Relaxed structures from a DFT study of an adlayer of SiF on Si-terminated CoSi2(111)

They can include metastable forms and reference structures, such as a clean host or a free molecule. Learned potentials proposed many of the starting structures, and made any amorphous part.

A slab (Co36F11Si83), relaxed in rev-vdW-DF2 with the first 54 atoms held:
130
Lattice="11.3475 0 0 -5.6737 9.8272 0 0 0 27.5" pbc="T T F"
Si 0 2.184 6
Si 3.783 2.184 6
Si 7.565 2.184 6
Si -1.891 5.46 6
Si 1.891 5.46 6
Si 5.674 5.46 6
Si -3.782 8.735 6
Si 0 8.735 6
Si 3.783 8.735 6
Co 1.891 1.092 6.772
Co 5.674 1.092 6.772
Co 9.456 1.092 6.772
Co 0 4.368 6.772
Co 3.783 4.368 6.772
Co 7.565 4.368 6.772
Co -1.891 7.643 6.772
Co 1.891 7.643 6.772
Co 5.674 7.643 6.772
Si 0 0 7.544
Si 3.783 0 7.544
Si 7.565 0 7.544
Si -1.891 3.276 7.544
Si 1.891 3.276 7.544
Si 5.674 3.276 7.544
Si -3.783 6.552 7.544
Si 0 6.552 7.544
Si 3.783 6.552 7.544
Si 1.891 1.092 9.088
Si 5.674 1.092 9.088
Si 9.456 1.092 9.088
Si 0 4.368 9.088
Si 3.783 4.368 9.088
Si 7.565 4.368 9.088
Si -1.891 7.643 9.088
Si 1.891 7.643 9.088
Si 5.674 7.643 9.088
Co 0 0 9.861
Co 3.783 0 9.861
Co 7.565 0 9.861
Co -1.891 3.276 9.861
Co 1.891 3.276 9.861
Co 5.674 3.276 9.861
Co -3.783 6.552 9.861
Co 0 6.552 9.861
Co 3.783 6.552 9.861
Si 0 2.184 10.633
Si 3.783 2.184 10.633
Si 7.565 2.184 10.633
Si -1.891 5.46 10.633
Si 1.891 5.46 10.633
Si 5.674 5.46 10.633
Si -3.782 8.735 10.633
Si 0 8.735 10.633
Si 3.783 8.735 10.633
Si -1.884 3.267 12.171
Si 1.916 3.28 12.172
Si 5.673 3.285 12.174
Si -0.005 6.532 12.171
Si 7.553 6.55 12.18
Si 3.779 6.56 12.17
Si -1.898 9.814 12.177
Si 1.869 9.823 12.173
Si 5.666 9.819 12.18
Co 0.035 2.182 12.938
Co 7.559 2.186 12.945
Co 3.801 2.172 12.966
Co -1.899 5.449 12.951
Co 1.901 5.465 12.953
Co 5.66 5.474 12.97
Co -3.796 8.729 12.975
Co -0.016 8.702 12.952
Co 3.757 8.739 12.962
Si 1.912 1.087 13.739
Si 5.697 1.068 13.715
Si 9.456 1.11 13.675
Si 0 4.37 13.697
Si 3.779 4.358 13.722
Si 7.548 4.355 13.711
Si -1.912 7.624 13.73
Si 1.879 7.644 13.731
Si 5.643 7.662 13.742
Si 3.865 2.148 15.239
Si 0.047 2.2 15.195
Si -1.951 5.414 15.215
Si 1.89 5.476 15.214
Si 5.635 5.499 15.229
Si -3.82 8.723 15.244
Si -0.028 8.687 15.212
Si 3.712 8.813 15.239
Si 7.564 2.183 15.256
Co 9.509 1.191 16.004
Co 5.742 0.982 16.078
Co 0.037 4.363 16.079
Co 3.78 4.352 16.127
Co 7.47 4.375 16.088
Co -1.96 7.606 16.13
Co 1.964 1.082 16.179
Co 1.83 7.642 16.18
Co 5.572 7.717 16.167
Si 1.884 3.267 16.574
Si 3.723 6.548 16.619
Si 0.023 0.11 16.652
Si 5.667 3.209 16.75
Si -1.866 3.306 16.688
Si -0.081 6.509 16.662
Si 7.384 6.564 16.727
Si -1.828 9.754 16.689
Si 7.635 0.008 16.816
Si 9.481 0.508 18.209
Si 5.077 1.474 18.239
Si 8.294 4.67 18.225
Si -2.117 6.823 18.248
Si 0.508 4.799 18.348
Si 4.076 4.817 18.35
Si 2.627 1.427 18.367
Si 1.395 7.349 18.402
Si 5.103 8.225 18.379
F 5.529 5.017 19.091
Si 2.38 3.63 19.326
F 0.419 8.32 19.262
Si 3.407 6.917 19.395
F 9.572 1.473 19.498
F -0.537 4.407 19.543
F 6.293 8.153 19.474
F 2.05 0.504 19.56
F 5.869 1.182 19.606
F 7.829 4.031 19.615
F -2.168 7.643 19.621
F 2.219 3.546 20.925
F 3.533 6.722 20.99

A slab (Co36F11Si83), relaxed in rev-vdW-DF2 with the first 54 atoms held:
130
Lattice="11.3475 0 0 -5.6737 9.8272 0 0 0 27.5" pbc="T T F"
Si 0 2.184 6
Si 3.783 2.184 6
Si 7.565 2.184 6
Si -1.891 5.46 6
Si 1.891 5.46 6
Si 5.674 5.46 6
Si -3.782 8.735 6
Si 0 8.735 6
Si 3.783 8.735 6
Co 1.891 1.092 6.772
Co 5.674 1.092 6.772
Co 9.456 1.092 6.772
Co 0 4.368 6.772
Co 3.783 4.368 6.772
Co 7.565 4.368 6.772
Co -1.891 7.643 6.772
Co 1.891 7.643 6.772
Co 5.674 7.643 6.772
Si 0 0 7.544
Si 3.783 0 7.544
Si 7.565 0 7.544
Si -1.891 3.276 7.544
Si 1.891 3.276 7.544
Si 5.674 3.276 7.544
Si -3.783 6.552 7.544
Si 0 6.552 7.544
Si 3.783 6.552 7.544
Si 1.891 1.092 9.088
Si 5.674 1.092 9.088
Si 9.456 1.092 9.088
Si 0 4.368 9.088
Si 3.783 4.368 9.088
Si 7.565 4.368 9.088
Si -1.891 7.643 9.088
Si 1.891 7.643 9.088
Si 5.674 7.643 9.088
Co 0 0 9.861
Co 3.783 0 9.861
Co 7.565 0 9.861
Co -1.891 3.276 9.861
Co 1.891 3.276 9.861
Co 5.674 3.276 9.861
Co -3.783 6.552 9.861
Co 0 6.552 9.861
Co 3.783 6.552 9.861
Si 0 2.184 10.633
Si 3.783 2.184 10.633
Si 7.565 2.184 10.633
Si -1.891 5.46 10.633
Si 1.891 5.46 10.633
Si 5.674 5.46 10.633
Si -3.782 8.735 10.633
Si 0 8.735 10.633
Si 3.783 8.735 10.633
Si -1.884 3.271 12.172
Si 1.894 3.283 12.174
Si 5.671 3.285 12.176
Si -0.007 6.54 12.173
Si 3.78 6.564 12.169
Si 7.55 6.553 12.178
Si -1.897 9.825 12.175
Si 1.878 9.823 12.176
Si 5.681 9.811 12.178
Co 0.02 2.166 12.945
Co 7.564 2.188 12.943
Co -1.902 5.457 12.949
Co 1.896 5.472 12.947
Co -0.02 8.712 12.948
Co 3.78 2.189 12.959
Co 5.655 5.47 12.966
Co -3.771 8.731 12.983
Co 3.774 8.74 12.964
Si 1.905 1.085 13.748
Si 5.678 1.082 13.688
Si 9.45 1.104 13.698
Si -0.003 4.366 13.68
Si 3.77 4.374 13.728
Si 7.552 4.371 13.71
Si 1.88 7.653 13.721
Si 5.668 7.659 13.734
Si -1.898 7.62 13.753
Si 0.02 2.159 15.209
Si 3.825 2.185 15.229
Si 7.548 2.217 15.228
Si -1.913 5.428 15.229
Si 1.866 5.493 15.212
Si 5.636 5.503 15.231
Si -0.044 8.688 15.214
Si 3.763 8.789 15.231
Si -3.769 8.727 15.26
Co 5.687 1.031 16.015
Co 0.007 4.323 16.017
Co 9.472 1.138 16.087
Co 3.743 4.397 16.143
Co 7.471 4.371 16.077
Co 1.834 7.654 16.135
Co 5.648 7.693 16.144
Co 1.959 1.086 16.198
Co -1.908 7.579 16.191
Si 7.562 0.06 16.622
Si 1.858 3.275 16.558
Si 3.747 6.597 16.619
Si 0.037 0.082 16.701
Si 5.63 3.243 16.717
Si -1.893 3.294 16.678
Si 7.453 6.544 16.722
Si -1.834 9.746 16.728
Si 0.031 6.495 16.813
Si 9.425 0.356 18.232
Si 5.043 1.523 18.215
Si 8.271 4.682 18.222
Si 0.281 4.619 18.294
Si -1.943 6.751 18.288
Si 1.914 8.185 18.342
Si 2.624 1.539 18.386
Si 3.97 4.945 18.4
Si 5.375 8.153 18.389
F 5.441 4.873 19.125
F 0.587 8.452 19.239
Si 2.248 3.758 19.325
F 6.661 8.116 19.375
F -0.666 3.936 19.451
Si 3.59 7.078 19.488
F 2.053 0.639 19.602
F 5.899 1.266 19.551
F 9.388 1.263 19.56
F 7.79 4.052 19.61
F -1.938 7.527 19.685
F 2.087 3.68 20.925
F 3.578 6.986 21.096

A slab (Co36F11Si83), relaxed in rev-vdW-DF2 with the first 54 atoms held:
130
Lattice="11.3475 0 0 -5.6737 9.8272 0 0 0 27.5" pbc="T T F"
Si 0 2.184 6
Si 3.783 2.184 6
Si 7.565 2.184 6
Si -1.891 5.46 6
Si 1.891 5.46 6
Si 5.674 5.46 6
Si -3.782 8.735 6
Si 0 8.735 6
Si 3.783 8.735 6
Co 1.891 1.092 6.772
Co 5.674 1.092 6.772
Co 9.456 1.092 6.772
Co 0 4.368 6.772
Co 3.783 4.368 6.772
Co 7.565 4.368 6.772
Co -1.891 7.643 6.772
Co 1.891 7.643 6.772
Co 5.674 7.643 6.772
Si 0 0 7.544
Si 3.783 0 7.544
Si 7.565 0 7.544
Si -1.891 3.276 7.544
Si 1.891 3.276 7.544
Si 5.674 3.276 7.544
Si -3.783 6.552 7.544
Si 0 6.552 7.544
Si 3.783 6.552 7.544
Si 1.891 1.092 9.088
Si 5.674 1.092 9.088
Si 9.456 1.092 9.088
Si 0 4.368 9.088
Si 3.783 4.368 9.088
Si 7.565 4.368 9.088
Si -1.891 7.643 9.088
Si 1.891 7.643 9.088
Si 5.674 7.643 9.088
Co 0 0 9.861
Co 3.783 0 9.861
Co 7.565 0 9.861
Co -1.891 3.276 9.861
Co 1.891 3.276 9.861
Co 5.674 3.276 9.861
Co -3.783 6.552 9.861
Co 0 6.552 9.861
Co 3.783 6.552 9.861
Si 0 2.184 10.633
Si 3.783 2.184 10.633
Si 7.565 2.184 10.633
Si -1.891 5.46 10.633
Si 1.891 5.46 10.633
Si 5.674 5.46 10.633
Si -3.782 8.735 10.633
Si 0 8.735 10.633
Si 3.783 8.735 10.633
Si -1.884 3.267 12.171
Si 1.916 3.28 12.172
Si 5.672 3.285 12.174
Si -0.005 6.532 12.171
Si 7.553 6.549 12.18
Si 3.779 6.56 12.17
Si -1.898 9.814 12.177
Si 1.869 9.823 12.173
Si 5.667 9.819 12.18
Co 0.035 2.182 12.938
Co 7.558 2.185 12.945
Co 3.801 2.172 12.966
Co -1.899 5.448 12.951
Co 1.901 5.464 12.953
Co 5.66 5.473 12.969
Co -3.796 8.729 12.975
Co -0.016 8.702 12.952
Co 3.758 8.738 12.962
Si 1.912 1.087 13.738
Si 5.697 1.067 13.715
Si 9.456 1.11 13.675
Si 0 4.37 13.698
Si 3.779 4.357 13.722
Si 7.548 4.355 13.711
Si -1.912 7.623 13.73
Si 1.88 7.643 13.731
Si 5.643 7.661 13.741
Si 3.865 2.148 15.24
Si 0.048 2.2 15.195
Si -1.95 5.413 15.216
Si 1.89 5.476 15.214
Si 5.635 5.498 15.229
Si -3.819 8.722 15.243
Si -0.028 8.686 15.212
Si 3.713 8.812 15.239
Si 7.563 2.182 15.256
Co 9.509 1.19 16.003
Co 5.742 0.982 16.078
Co 0.037 4.362 16.08
Co 3.78 4.351 16.128
Co 7.471 4.374 16.087
Co -1.959 7.605 16.13
Co 1.963 1.081 16.178
Co 1.831 7.642 16.179
Co 5.572 7.714 16.166
Si 1.884 3.265 16.575
Si 3.723 6.548 16.616
Si 0.023 0.108 16.65
Si -1.867 3.305 16.688
Si -0.081 6.508 16.662
Si 7.385 6.563 16.726
Si -1.827 9.753 16.69
Si 7.635 0.008 16.816
Si 5.667 3.209 16.75
Si 9.483 0.507 18.208
Si 5.077 1.474 18.239
Si 8.292 4.669 18.225
Si -2.117 6.821 18.249
Si 0.507 4.8 18.348
Si 4.077 4.819 18.349
Si 2.627 1.428 18.365
Si 1.397 7.35 18.401
Si 5.108 8.224 18.378
F 5.532 5.026 19.085
Si 2.382 3.633 19.323
F 0.423 8.322 19.262
Si 3.41 6.92 19.394
F 9.578 1.472 19.497
F -0.536 4.403 19.544
F 6.298 8.153 19.471
F 2.05 0.51 19.562
F 5.866 1.182 19.608
F 7.826 4.028 19.614
F -2.163 7.639 19.624
F 2.22 3.544 20.922
F 3.537 6.724 20.989

A slab (Co36F13Si85), relaxed in rev-vdW-DF2 with the first 54 atoms held:
134
Lattice="11.3475 0 0 -5.6737 9.8272 0 0 0 27.5" pbc="T T F"
Si 0 2.184 6
Si 3.783 2.184 6
Si 7.565 2.184 6
Si -1.891 5.46 6
Si 1.891 5.46 6
Si 5.674 5.46 6
Si -3.782 8.735 6
Si 0 8.735 6
Si 3.783 8.735 6
Co 1.891 1.092 6.772
Co 5.674 1.092 6.772
Co 9.456 1.092 6.772
Co 0 4.368 6.772
Co 3.783 4.368 6.772
Co 7.565 4.368 6.772
Co -1.891 7.643 6.772
Co 1.891 7.643 6.772
Co 5.674 7.643 6.772
Si 0 0 7.544
Si 3.783 0 7.544
Si 7.565 0 7.544
Si -1.891 3.276 7.544
Si 1.891 3.276 7.544
Si 5.674 3.276 7.544
Si -3.783 6.552 7.544
Si 0 6.552 7.544
Si 3.783 6.552 7.544
Si 1.891 1.092 9.088
Si 5.674 1.092 9.088
Si 9.456 1.092 9.088
Si 0 4.368 9.088
Si 3.783 4.368 9.088
Si 7.565 4.368 9.088
Si -1.891 7.643 9.088
Si 1.891 7.643 9.088
Si 5.674 7.643 9.088
Co 0 0 9.861
Co 3.783 0 9.861
Co 7.565 0 9.861
Co -1.891 3.276 9.861
Co 1.891 3.276 9.861
Co 5.674 3.276 9.861
Co -3.783 6.552 9.861
Co 0 6.552 9.861
Co 3.783 6.552 9.861
Si 0 2.184 10.633
Si 3.783 2.184 10.633
Si 7.565 2.184 10.633
Si -1.891 5.46 10.633
Si 1.891 5.46 10.633
Si 5.674 5.46 10.633
Si -3.782 8.735 10.633
Si 0 8.735 10.633
Si 3.783 8.735 10.633
Si 7.566 0.004 12.182
Si -1.886 3.264 12.174
Si 1.891 3.264 12.172
Si 5.661 3.285 12.172
Si -3.773 6.545 12.177
Si 0.004 6.527 12.186
Si 3.786 6.557 12.177
Si -5.654 9.826 12.176
Si -1.895 9.821 12.178
Co 1.912 5.447 12.947
Co 5.671 5.482 12.945
Co 0.002 8.721 12.939
Co 0.008 2.176 12.965
Co 3.772 2.178 12.958
Co 7.554 2.197 12.951
Co -1.894 5.437 12.958
Co -3.768 8.721 12.969
Co 3.793 8.746 12.95
Si 1.887 1.09 13.744
Si 5.664 1.093 13.681
Si 9.45 1.117 13.693
Si 3.801 4.346 13.732
Si 0.004 4.353 13.713
Si 7.547 4.37 13.721
Si -1.891 7.618 13.724
Si 1.905 7.644 13.695
Si 5.677 7.664 13.731
Si 7.514 2.246 15.248
Si -1.916 5.365 15.241
Si 1.933 5.415 15.209
Si 5.66 5.497 15.2
Si -0.025 8.723 15.209
Si 3.786 8.81 15.237
Si -0.007 2.181 15.29
Si 3.735 2.159 15.269
Si -3.761 8.733 15.251
Co 5.627 1.034 15.963
Co 9.385 1.144 15.981
Co 1.863 1.015 16.121
Co 0.041 4.356 16.076
Co 3.834 4.356 16.14
Co 7.446 4.404 16.102
Co -1.887 7.56 16.105
Co 1.913 7.622 16.064
Co 5.644 7.721 16.132
Si 0.056 6.548 16.501
Si 7.527 0.029 16.604
Si 3.774 6.557 16.56
Si 1.912 3.3 16.741
Si -3.787 6.577 16.707
Si 5.68 3.12 16.814
Si 9.359 3.289 16.811
Si -1.87 9.713 16.778
Si 11.251 0.108 16.857
Si 6.744 4.99 18.243
Si -1.732 6.635 18.22
Si 2.286 1.613 18.298
Si -0.081 4.82 18.34
Si 4.324 4.842 18.317
Si 5.965 7.745 18.335
Si 2.01 8.012 18.277
Si 6.146 1.984 18.916
Si 4.287 0.648 19.004
Si 10.308 0.766 18.96
Si 7.992 0.519 19.076
Si -1.279 3.062 19.145
F 1.266 5.305 19.157
F 0.669 7.868 19.209
F -4.218 8.514 19.166
Si 3.971 7.082 19.338
F 1.37 1.57 19.644
F 3.728 4.002 19.571
F 7.567 4.885 19.623
F -1.919 7.339 19.641
F 6.148 2.825 20.308
F 10.72 0.032 20.357
F -1.624 9.789 20.434
F 7.701 0.079 20.625
F 9.324 3.251 20.563
F 3.825 6.88 20.921

A slab (Co36F13Si85), relaxed in rev-vdW-DF2 with the first 54 atoms held:
134
Lattice="11.3475 0 0 -5.6737 9.8272 0 0 0 27.5" pbc="T T F"
Si 0 2.184 6
Si 3.783 2.184 6
Si 7.565 2.184 6
Si -1.891 5.46 6
Si 1.891 5.46 6
Si 5.674 5.46 6
Si -3.782 8.735 6
Si 0 8.735 6
Si 3.783 8.735 6
Co 1.891 1.092 6.772
Co 5.674 1.092 6.772
Co 9.456 1.092 6.772
Co 0 4.368 6.772
Co 3.783 4.368 6.772
Co 7.565 4.368 6.772
Co -1.891 7.643 6.772
Co 1.891 7.643 6.772
Co 5.674 7.643 6.772
Si 0 0 7.544
Si 3.783 0 7.544
Si 7.565 0 7.544
Si -1.891 3.276 7.544
Si 1.891 3.276 7.544
Si 5.674 3.276 7.544
Si -3.783 6.552 7.544
Si 0 6.552 7.544
Si 3.783 6.552 7.544
Si 1.891 1.092 9.088
Si 5.674 1.092 9.088
Si 9.456 1.092 9.088
Si 0 4.368 9.088
Si 3.783 4.368 9.088
Si 7.565 4.368 9.088
Si -1.891 7.643 9.088
Si 1.891 7.643 9.088
Si 5.674 7.643 9.088
Co 0 0 9.861
Co 3.783 0 9.861
Co 7.565 0 9.861
Co -1.891 3.276 9.861
Co 1.891 3.276 9.861
Co 5.674 3.276 9.861
Co -3.783 6.552 9.861
Co 0 6.552 9.861
Co 3.783 6.552 9.861
Si 0 2.184 10.633
Si 3.783 2.184 10.633
Si 7.565 2.184 10.633
Si -1.891 5.46 10.633
Si 1.891 5.46 10.633
Si 5.674 5.46 10.633
Si -3.782 8.735 10.633
Si 0 8.735 10.633
Si 3.783 8.735 10.633
Si 0.005 0.003 12.175
Si 7.561 0.014 12.185
Si 1.886 3.286 12.171
Si 5.664 3.284 12.164
Si 9.442 3.263 12.164
Si -0.024 6.521 12.187
Si 3.806 6.546 12.185
Si 7.571 6.537 12.162
Si -1.894 9.823 12.174
Co -0.002 2.195 12.948
Co 3.773 2.19 12.932
Co 1.899 5.467 12.947
Co -3.775 8.717 12.939
Co -0.008 8.716 12.928
Co 3.79 8.747 12.948
Co 7.541 2.201 12.985
Co -1.92 5.416 13.015
Co 5.705 5.456 13
Si 1.885 1.088 13.689
Si 5.647 1.086 13.692
Si 9.45 1.113 13.705
Si 0.014 4.365 13.727
Si 3.792 4.367 13.711
Si -1.901 7.626 13.713
Si 1.904 7.659 13.699
Si 5.67 7.654 13.719
Si 7.548 4.346 13.758
Si 0.028 2.195 15.243
Si 3.722 2.198 15.206
Si 1.909 5.471 15.211
Si -3.807 8.735 15.204
Si -0.028 8.725 15.182
Si 3.79 8.817 15.241
Si 7.482 2.223 15.271
Si -1.94 5.394 15.293
Si 5.72 5.454 15.283
Co 1.855 1.04 16.023
Co 5.587 1.021 16.027
Co 9.405 1.157 16.009
Co 0.031 4.401 16.13
Co 3.79 4.405 16.072
Co -1.931 7.588 16.093
Co 1.904 7.672 16.084
Co 5.664 7.697 16.094
Si 7.519 0.065 16.64
Si -1.812 3.255 16.645
Co 7.48 4.261 16.593
Si 0.043 6.605 16.556
Si 3.773 6.577 16.584
Si 1.903 3.308 16.735
Si -1.968 9.73 16.66
Si -0.053 0.099 16.826
Si 5.553 3.174 16.794
Si 7.562 6.541 16.759
Si 4.835 1.411 18.204
Si 2.515 1.587 18.167
Si 4.287 4.813 18.306
Si -1.713 6.808 18.27
Si 5.963 7.807 18.309
Si 2.018 8.073 18.295
Si -0.18 4.889 18.39
Si 7.929 2.918 18.515
Si 6.645 5.32 18.588
Si 8.286 0.628 18.918
Si 10.596 0.774 19.012
F -4.171 8.531 19.109
F 1.186 5.344 19.189
Si 3.961 7.15 19.297
F 0.754 7.99 19.3
Si -1.159 3.069 19.454
F 5.424 0.847 19.581
F 1.855 1.336 19.616
F 3.634 4.074 19.594
F -1.767 7.739 19.569
F 6.877 3.297 19.775
F 7.383 5.66 19.995
F 10.979 0.073 20.43
F 7.817 0.389 20.455
F 3.861 6.892 20.875
F -1.292 3.23 21.056

A slab (Co36F13Si85), relaxed in rev-vdW-DF2 with the first 54 atoms held:
134
Lattice="11.3475 0 0 -5.6737 9.8272 0 0 0 27.5" pbc="T T F"
Si 0 2.184 6
Si 3.783 2.184 6
Si 7.565 2.184 6
Si -1.891 5.46 6
Si 1.891 5.46 6
Si 5.674 5.46 6
Si -3.782 8.735 6
Si 0 8.735 6
Si 3.783 8.735 6
Co 1.891 1.092 6.772
Co 5.674 1.092 6.772
Co 9.456 1.092 6.772
Co 0 4.368 6.772
Co 3.783 4.368 6.772
Co 7.565 4.368 6.772
Co -1.891 7.643 6.772
Co 1.891 7.643 6.772
Co 5.674 7.643 6.772
Si 0 0 7.544
Si 3.783 0 7.544
Si 7.565 0 7.544
Si -1.891 3.276 7.544
Si 1.891 3.276 7.544
Si 5.674 3.276 7.544
Si -3.783 6.552 7.544
Si 0 6.552 7.544
Si 3.783 6.552 7.544
Si 1.891 1.092 9.088
Si 5.674 1.092 9.088
Si 9.456 1.092 9.088
Si 0 4.368 9.088
Si 3.783 4.368 9.088
Si 7.565 4.368 9.088
Si -1.891 7.643 9.088
Si 1.891 7.643 9.088
Si 5.674 7.643 9.088
Co 0 0 9.861
Co 3.783 0 9.861
Co 7.565 0 9.861
Co -1.891 3.276 9.861
Co 1.891 3.276 9.861
Co 5.674 3.276 9.861
Co -3.783 6.552 9.861
Co 0 6.552 9.861
Co 3.783 6.552 9.861
Si 0 2.184 10.633
Si 3.783 2.184 10.633
Si 7.565 2.184 10.633
Si -1.891 5.46 10.633
Si 1.891 5.46 10.633
Si 5.674 5.46 10.633
Si -3.782 8.735 10.633
Si 0 8.735 10.633
Si 3.783 8.735 10.633
Si 7.569 0.005 12.173
Si 1.882 3.259 12.174
Si 5.662 3.286 12.175
Si 9.461 3.256 12.176
Si -3.779 6.548 12.174
Si 0.005 6.526 12.178
Si 3.785 6.568 12.183
Si -5.66 9.826 12.181
Si -1.901 9.822 12.173
Co 7.561 2.192 12.949
Co -1.893 5.436 12.938
Co -0.001 8.717 12.922
Co -0.002 2.169 12.983
Co 3.766 2.177 12.952
Co 1.903 5.441 12.951
Co 5.672 5.491 12.962
Co -3.778 8.721 12.97
Co 3.793 8.764 12.976
Si 5.659 1.083 13.661
Si 0.002 4.347 13.719
Si 3.798 4.346 13.729
Si 7.549 4.367 13.715
Si -1.893 7.628 13.704
Si 1.905 7.646 13.675
Si 1.888 1.084 13.753
Si 9.446 1.12 13.762
Si 5.671 7.673 13.762
Si 7.497 2.21 15.217
Si -1.903 5.425 15.188
Si 1.915 5.403 15.208
Si 5.667 5.49 15.216
Si -0.02 8.697 15.185
Si 0.006 2.133 15.308
Si 3.751 2.16 15.254
Si -3.778 8.744 15.258
Si 3.77 8.835 15.267
Co 5.64 1.023 15.936
Co 1.913 7.574 16.024
Co 1.889 1.022 16.14
Co 0.002 4.343 16.11
Co 3.828 4.355 16.132
Co 7.486 4.386 16.116
Co -1.899 7.561 16.065
Co 9.384 1.167 16.183
Co 5.642 7.749 16.193
Si 9.407 3.344 16.625
Si 0.059 6.56 16.579
Si 3.782 6.55 16.557
Si 1.888 3.32 16.742
Si -3.772 6.574 16.695
Si 1.816 9.814 16.656
Si 5.661 3.118 16.783
Si -1.846 9.693 16.773
Si -0.056 0.118 17.011
Si 2.592 1.689 18.191
Si -1.747 6.633 18.207
Si 2.053 8.032 18.23
Si 8.55 1.504 18.334
Si 4.344 4.832 18.311
Si 6.781 4.97 18.255
Si -0.319 4.717 18.351
Si 6.032 7.605 18.386
Si 6.281 1.968 18.831
Si 4.495 0.547 18.967
F 0.999 5.174 19.235
F -4.164 8.388 19.246
Si 3.968 7.101 19.315
F 0.863 8.086 19.338
Si -0.148 0.824 19.384
F 8.926 0.321 19.521
Si -1.284 2.945 19.533
F 1.569 1.328 19.639
F 3.761 4.029 19.599
F 7.636 4.745 19.614
F -1.755 7.433 19.596
F 6.272 2.659 20.308
F 4.144 0.05 20.456
F 11.15 0.022 20.77
F 3.746 6.911 20.896
F -1.688 3.217 21.068

A slab (Co36F14Si86), relaxed in rev-vdW-DF2 with the first 54 atoms held:
136
Lattice="11.3475 0 0 -5.6737 9.8272 0 0 0 27.5" pbc="T T F"
Si 0 2.184 6
Si 3.783 2.184 6
Si 7.565 2.184 6
Si -1.891 5.46 6
Si 1.891 5.46 6
Si 5.674 5.46 6
Si -3.782 8.735 6
Si 0 8.735 6
Si 3.783 8.735 6
Co 1.891 1.092 6.772
Co 5.674 1.092 6.772
Co 9.456 1.092 6.772
Co 0 4.368 6.772
Co 3.783 4.368 6.772
Co 7.565 4.368 6.772
Co -1.891 7.643 6.772
Co 1.891 7.643 6.772
Co 5.674 7.643 6.772
Si 0 0 7.544
Si 3.783 0 7.544
Si 7.565 0 7.544
Si -1.891 3.276 7.544
Si 1.891 3.276 7.544
Si 5.674 3.276 7.544
Si -3.783 6.552 7.544
Si 0 6.552 7.544
Si 3.783 6.552 7.544
Si 1.891 1.092 9.088
Si 5.674 1.092 9.088
Si 9.456 1.092 9.088
Si 0 4.368 9.088
Si 3.783 4.368 9.088
Si 7.565 4.368 9.088
Si -1.891 7.643 9.088
Si 1.891 7.643 9.088
Si 5.674 7.643 9.088
Co 0 0 9.861
Co 3.783 0 9.861
Co 7.565 0 9.861
Co -1.891 3.276 9.861
Co 1.891 3.276 9.861
Co 5.674 3.276 9.861
Co -3.783 6.552 9.861
Co 0 6.552 9.861
Co 3.783 6.552 9.861
Si 0 2.184 10.633
Si 3.783 2.184 10.633
Si 7.565 2.184 10.633
Si -1.891 5.46 10.633
Si 1.891 5.46 10.633
Si 5.674 5.46 10.633
Si -3.782 8.735 10.633
Si 0 8.735 10.633
Si 3.783 8.735 10.633
Si 7.559 0.002 12.175
Si 11.322 0.008 12.18
Si 1.893 3.259 12.155
Si 5.698 3.288 12.159
Si 9.448 3.258 12.179
Si 0.01 6.551 12.174
Si 3.799 6.575 12.159
Si 7.55 6.551 12.181
Si -1.875 9.811 12.175
Co 3.81 2.188 12.909
Co -1.886 5.445 12.944
Co 1.93 5.447 12.907
Co 0.01 2.195 12.982
Co 7.543 2.174 12.989
Co 5.651 5.46 13.016
Co 0.025 8.726 13.022
Co 3.751 8.734 12.985
Co -3.8 8.759 12.952
Si 1.878 1.093 13.739
Si 9.466 1.11 13.729
Si 3.798 4.347 13.729
Si -0.016 4.369 13.728
Si 7.584 4.375 13.726
Si -1.92 7.636 13.653
Si 5.676 7.679 13.735
Si 5.681 1.067 13.768
Si 1.89 7.624 13.771
Si 3.776 2.164 15.064
Si 1.902 5.395 15.06
Si 7.571 2.222 15.242
Si 3.768 8.782 15.238
Si 0 2.222 15.286
Si -1.896 5.446 15.258
Si 5.699 5.513 15.251
Si -0.053 8.675 15.312
Si -3.842 8.797 15.274
Co -1.998 7.608 15.908
Co 1.981 1.123 16.111
Co 9.456 1.133 16.101
Co 7.557 4.4 16.105
Co 0.054 4.46 16.098
Co 5.63 7.709 16.12
Co 5.564 1.05 16.296
Co 1.871 7.441 16.3
Co 3.647 4.185 16.48
Si 1.851 9.757 16.636
Si 5.74 3.255 16.713
Si 3.864 6.467 16.668
Si 0.039 0.103 16.946
Si -1.847 3.41 16.916
Si -3.806 6.653 16.861
Si -0.295 6.665 16.954
Si -1.936 9.538 16.97
Si 1.555 3.104 17.088
Si 3.662 2.032 17.472
Si 1.689 5.442 17.472
Si 8.819 1.415 18.187
Si 6.928 4.692 18.226
Si 4.887 7.973 18.234
Si 6.511 1.553 18.314
Si 2.569 8.287 18.312
Si 4.627 4.98 18.406
F 3.757 2.118 19.1
F 1.81 5.534 19.099
Si -0.929 6.163 19.196
Si -3.097 6.971 19.233
Si -2.704 9.251 19.203
Si 0.87 0.459 19.282
Si -1.075 3.827 19.287
Si 0.985 2.769 19.354
F 9.39 0.947 19.627
F 7.458 4.106 19.636
F 5.492 7.472 19.647
F 1.836 8.194 19.727
F 6.022 1.05 19.75
F 4.138 4.703 19.898
F -0.239 6.712 20.543
F -1.873 9.556 20.549
F 1.78 3.241 20.669
F -1.738 3.455 20.718
F -3.721 6.559 20.67
F -5.443 9.805 20.693
